Relaxed structures from a DFT study of gaseous ZrF(OH)2; name: fluorodihydroxozirconium

They can include metastable forms and fragments. An ion may have rearranged or come apart. Learned potentials proposed many of the starting structures.

The neutral form of ZrF(OH)2 (1 F, 2 H, 2 O and 1 Zr atoms, doublet), relaxed in ωB97X-D3(BJ):
6
pbc="F F F"
Zr -0.366 0.31 0.088
F -1.809 1.545 0.438
O 0.298 -0.785 1.528
H 0.7 -1.369 2.165
O 0.374 0.208 -1.688
H 0.803 0.091 -2.531

The cation of ZrF(OH)2 (1 F, 2 H, 2 O and 1 Zr atoms, charge +1, singlet), relaxed in ωB97X-D3(BJ):
6
pbc="F F F"
Zr -0.704 -0.176 -0.069
F -1.813 1.272 0.328
O 0.274 -0.734 1.412
H 0.896 -0.885 2.13
O 0.345 0.136 -1.573
H 1.002 0.387 -2.229

The anion of ZrF(OH)2 (1 F, 2 H, 2 O and 1 Zr atoms, charge -1, singlet), relaxed in ωB97X-D3(BJ):
6
pbc="F F F"
Zr -0.429 -0.243 0.037
F -2.162 -1.156 0.137
O -0.423 1.575 -0.746
H 0.187 2.282 -0.939
O 1.248 -1.284 0.303
H 1.579 -1.174 1.207
